Relaxed structures: Fm-3m Al(110) on R-3m RbTbS2(10-14)

13 cells of Al(110) on 4 of RbTbS2(10-14), with [1-1-6] along [4-40-1]; the film is strained by +1.4% and −1.6% in the plane and +0.5% along its normal. The learned potential PET-MAD placed the film on the substrate, for up to three pairs of terminations. DFT then relaxed up to 6 Å on each side of the interface, with the rest of the substrate held and the rest of the film rigid, and the same atoms of each slab alone.

The interface (Al117Rb28S56Tb28), relaxed in r2SCAN+rVV10:
229
Lattice="8.1239 8.9391 0 -8.1239 8.9391 0 0 0 46.08" pbc="T T F"
Rb -4.057 6.745 6.886
Rb 0.005 6.745 6.886
Rb 4.067 6.745 6.886
S -6.091 9.431 6.925
S -2.029 9.431 6.925
S 2.033 9.431 6.925
S 6.095 9.431 6.925
Rb 0.005 15.684 6.886
S -2.03 4.123 7.349
S 2.032 4.123 7.349
S -2.03 13.062 7.349
S 2.032 13.062 7.349
Tb -0.001 2.213 7.358
Tb -4.063 11.152 7.358
Tb -0.001 11.152 7.358
Tb 4.061 11.152 7.358
S 0 2.313 9.996
S -4.062 11.252 9.996
S 0 11.252 9.996
S 4.062 11.252 9.996
Tb -2.032 4.22 10.106
Tb 2.03 4.22 10.106
Rb -6.091 8.614 10.1
Rb -2.029 8.614 10.1
Rb 2.033 8.614 10.1
Rb 6.095 8.614 10.1
Tb -2.032 13.159 10.106
Tb 2.03 13.159 10.106
S -4.062 6.056 10.321
S 0 6.056 10.321
S 4.061 6.056 10.321
S 0 14.996 10.321
S -2.031 4.152 12.885
S 2.031 4.152 12.885
S -2.031 13.091 12.885
S 2.031 13.091 12.885
Rb 0 1.556 13.108
Tb -4.062 6.026 13.108
Tb 0 6.026 13.108
Tb 4.062 6.026 13.108
Rb -4.062 10.495 13.108
Rb 0 10.495 13.108
Rb 4.062 10.495 13.108
Tb 0 14.965 13.108
S -6.093 7.899 13.331
S -2.031 7.899 13.331
S 2.031 7.899 13.331
S 6.093 7.899 13.331
S -4.062 5.998 15.88
S 0 5.998 15.88
S 4.062 5.998 15.88
S 0 14.937 15.88
Rb -2.031 3.402 16.103
Rb 2.031 3.402 16.103
Tb -6.093 7.872 16.103
Tb -2.031 7.872 16.103
Tb 2.031 7.872 16.103
Tb 6.093 7.871 16.103
Rb -2.031 12.341 16.103
Rb 2.031 12.341 16.103
S 0 0.806 16.325
S -4.062 9.745 16.325
S 0 9.745 16.325
S 4.062 9.745 16.325
S -6.093 7.844 18.875
S -2.031 7.844 18.875
S 2.031 7.844 18.875
S 6.093 7.844 18.875
Tb 0 0.778 19.097
Rb -4.062 5.248 19.097
Rb 0 5.248 19.097
Rb 4.062 5.248 19.097
Tb -4.062 9.717 19.097
Tb 0 9.717 19.097
Tb 4.062 9.717 19.097
Rb 0 14.187 19.097
S -2.031 2.652 19.32
S 2.031 2.652 19.32
S -2.031 11.591 19.32
S 2.031 11.591 19.32
S -0.008 0.748 21.841
S 0.006 9.658 21.838
S -4.073 9.675 21.872
S 4.081 9.673 21.876
Tb -2.026 2.618 22.08
Tb 2.04 2.626 22.082
Rb -6.081 7.106 22.122
Rb -2.063 7.096 22.127
Rb 2.085 7.077 22.135
Rb 6.066 7.067 22.149
Tb -2.043 11.534 22.082
Tb 2.036 11.527 22.055
S -4.075 4.491 22.337
S 0.003 4.537 22.321
S 0.012 13.44 22.271
S -4.052 13.398 22.422
S 1.95 2.509 24.814
S -2.008 2.593 24.822
S -1.958 11.436 24.796
S 2.017 11.456 24.774
Rb 8.069 8.916 24.93
Tb 0.015 4.417 25.046
Rb 0.037 8.864 24.959
Tb 0.012 13.29 24.968
Tb 4.028 13.274 25.048
Rb -4.041 8.941 25.156
Rb 4.082 8.964 25.18
Tb -4.061 13.14 25.224
S -2.15 6.248 25.426
S 2.198 6.221 25.414
S 2.018 15.253 25.415
S -2.01 15.064 25.478
Al 3.185 6.601 27.697
Al -5.907 7.118 27.702
Al -3.016 6.056 27.752
Al -1.963 14.449 27.761
Al 1.762 3.296 27.997
Al -3.846 10.938 28.017
Al 3.053 11.552 28.007
Al -1.418 9.509 28.142
Al 5.567 10.211 28.109
Al 0.529 12.944 28.087
Al -0.662 4.601 28.163
Al 0.992 8.126 28.201
Al -0.174 17.675 28.197
Al 3.979 4.462 29.15
Al -3.676 8.33 29.154
Al -2.911 3.691 29.341
Al 5.667 7.702 29.301
Al 3.299 9.084 29.264
Al -6.027 9.758 29.255
Al -1.709 11.973 29.34
Al 2.781 13.969 29.317
Al -0.387 2.232 29.449
Al -1.127 7.055 29.44
Al 0.826 10.546 29.391
Al 0.16 15.299 29.398
Al 1.411 5.7 29.488
Al 1.801 3.278 30.806
Al -3.275 6.042 30.82
Al 3.602 6.734 30.812
Al -5.755 7.409 30.781
Al -1.415 9.491 30.826
Al 5.488 10.161 30.833
Al -3.88 10.868 30.771
Al 3.031 11.534 30.798
Al 0.506 12.935 30.816
Al -2.039 14.304 30.806
Al -0.745 4.641 30.88
Al 1.106 8.128 30.874
Al -0.144 17.699 30.852
Al -0.43 2.249 32.225
Al -2.941 3.623 32.213
Al 1.435 5.689 32.239
Al -1.081 7.078 32.229
Al 5.797 7.755 32.205
Al -3.579 8.46 32.185
Al 3.302 9.143 32.203
Al -6.056 9.817 32.185
Al 0.803 10.531 32.208
Al -1.703 11.892 32.194
Al -4.191 13.254 32.203
Al 2.678 13.95 32.204
Al 0.185 15.315 32.226
Al 1.742 3.29 33.637
Al -0.757 4.665 33.637
Al -3.257 6.04 33.637
Al 3.617 6.728 33.637
Al -5.756 7.416 33.637
Al 1.118 8.103 33.637
Al -1.382 9.479 33.637
Al 5.492 10.166 33.637
Al -3.882 10.854 33.637
Al 2.992 11.541 33.637
Al 0.493 12.917 33.637
Al -2.007 14.292 33.637
Al -0.132 17.73 33.637
Al -0.442 2.255 35.074
Al -2.942 3.631 35.074
Al 1.433 5.693 35.074
Al -1.067 7.069 35.074
Al 5.807 7.756 35.074
Al -3.566 8.444 35.074
Al 3.308 9.132 35.074
Al -6.066 9.819 35.074
Al 0.808 10.507 35.074
Al -1.692 11.882 35.074
Al -4.191 13.257 35.074
Al 2.683 13.945 35.074
Al 0.183 15.32 35.074
Al 1.748 3.287 36.453
Al -0.752 4.662 36.453
Al -3.252 6.037 36.453
Al 3.622 6.725 36.453
Al -5.751 7.413 36.453
Al 1.123 8.1 36.453
Al -1.377 9.476 36.453
Al 5.497 10.163 36.453
Al -3.877 10.851 36.453
Al 2.997 11.538 36.453
Al 0.498 12.914 36.453
Al -2.002 14.289 36.453
Al -0.127 17.727 36.453
Al -0.438 2.254 37.922
Al -2.937 3.629 37.922
Al 1.437 5.692 37.922
Al -1.063 7.067 37.922
Al 5.811 7.755 37.922
Al -3.562 8.442 37.922
Al 3.312 9.13 37.922
Al -6.062 9.818 37.922
Al 0.812 10.505 37.922
Al -1.688 11.88 37.922
Al -4.187 13.256 37.922
Al 2.687 13.943 37.922
Al 0.187 15.319 37.922
Al 1.752 3.286 39.25
Al -0.748 4.661 39.25
Al -3.247 6.037 39.25
Al 3.627 6.724 39.25
Al -5.747 7.412 39.25
Al 1.127 8.099 39.25
Al -1.373 9.475 39.25
Al 5.501 10.162 39.25
Al -3.872 10.85 39.25
Al 3.002 11.538 39.25
Al 0.502 12.913 39.25
Al -1.998 14.288 39.25
Al -0.123 17.726 39.25

The strained slab of Fm-3m Al(110) alone (Al117), relaxed in r2SCAN+rVV10:
117
Lattice="8.1239 8.9391 0 -8.1239 8.9391 0 0 0 25.6" pbc="T T F"
Al 1.75 3.287 7.195
Al -0.749 4.662 7.196
Al -3.248 6.037 7.195
Al 3.625 6.724 7.195
Al -5.748 7.412 7.195
Al 1.126 8.101 7.194
Al -1.373 9.475 7.195
Al 5.5 10.162 7.194
Al -3.874 10.851 7.195
Al 3.001 11.538 7.195
Al 0.501 12.914 7.195
Al -1.999 14.288 7.195
Al -0.124 17.727 7.194
Al -0.437 2.257 8.523
Al -2.937 3.632 8.524
Al 1.437 5.694 8.524
Al -1.062 7.07 8.524
Al 5.812 7.758 8.524
Al -3.562 8.445 8.523
Al 3.312 9.133 8.524
Al -6.062 9.821 8.523
Al 0.813 10.508 8.524
Al -1.687 11.884 8.523
Al -4.187 13.259 8.523
Al 2.687 13.946 8.523
Al 0.188 15.321 8.523
Al 1.747 3.29 9.985
Al -0.753 4.666 9.984
Al -3.252 6.041 9.985
Al 3.621 6.728 9.985
Al -5.752 7.417 9.985
Al 1.122 8.104 9.985
Al -1.378 9.48 9.985
Al 5.497 10.167 9.985
Al -3.877 10.855 9.984
Al 2.997 11.543 9.985
Al 0.497 12.918 9.985
Al -2.003 14.292 9.984
Al -0.127 17.731 9.985
Al -0.442 2.261 11.368
Al -2.942 3.636 11.369
Al 1.433 5.699 11.369
Al -1.067 7.074 11.368
Al 5.808 7.762 11.368
Al -3.566 8.45 11.368
Al 3.307 9.137 11.368
Al -6.066 9.825 11.368
Al 0.808 10.512 11.368
Al -1.691 11.888 11.368
Al -4.191 13.263 11.368
Al 2.683 13.951 11.368
Al 0.184 15.326 11.368
Al 1.742 3.295 12.792
Al -0.758 4.67 12.792
Al -3.257 6.046 12.792
Al 3.617 6.733 12.792
Al -5.757 7.421 12.792
Al 1.117 8.108 12.792
Al 7.991 8.796 12.792
Al -1.382 9.484 12.792
Al 5.491 10.171 12.792
Al -3.882 10.859 12.792
Al 2.992 11.547 12.792
Al 0.492 12.922 12.792
Al -2.007 14.297 12.792
Al -0.442 2.26 14.23
Al -2.942 3.636 14.23
Al 1.432 5.699 14.23
Al -1.067 7.074 14.23
Al 5.807 7.761 14.23
Al -3.567 8.449 14.23
Al 3.307 9.137 14.23
Al -6.067 9.824 14.23
Al 0.808 10.512 14.23
Al -1.692 11.887 14.23
Al -4.192 13.262 14.23
Al 2.682 13.95 14.23
Al 0.183 15.325 14.23
Al 1.747 3.292 15.608
Al -0.753 4.667 15.608
Al -3.252 6.042 15.608
Al 3.622 6.73 15.608
Al -5.752 7.418 15.608
Al 1.122 8.105 15.608
Al -1.377 9.481 15.608
Al 5.497 10.168 15.608
Al -3.877 10.856 15.608
Al 2.997 11.543 15.608
Al 0.497 12.919 15.608
Al -2.002 14.294 15.608
Al -0.128 17.732 15.608
Al -0.438 2.259 17.078
Al -2.938 3.634 17.078
Al 1.436 5.697 17.078
Al -1.063 7.072 17.078
Al 5.811 7.76 17.078
Al -3.563 8.447 17.078
Al 3.311 9.135 17.078
Al -6.062 9.823 17.078
Al 0.812 10.51 17.078
Al -1.688 11.886 17.078
Al -4.188 13.261 17.078
Al 2.686 13.948 17.078
Al 0.187 15.324 17.078
Al 1.752 3.291 18.406
Al -0.748 4.666 18.406
Al -3.248 6.042 18.406
Al 3.626 6.729 18.406
Al -5.747 7.417 18.406
Al 1.127 8.104 18.406
Al -1.373 9.48 18.406
Al 5.501 10.167 18.406
Al -3.873 10.855 18.406
Al 3.001 11.543 18.406
Al 0.502 12.918 18.406
Al -1.998 14.293 18.406
Al -0.123 17.731 18.406
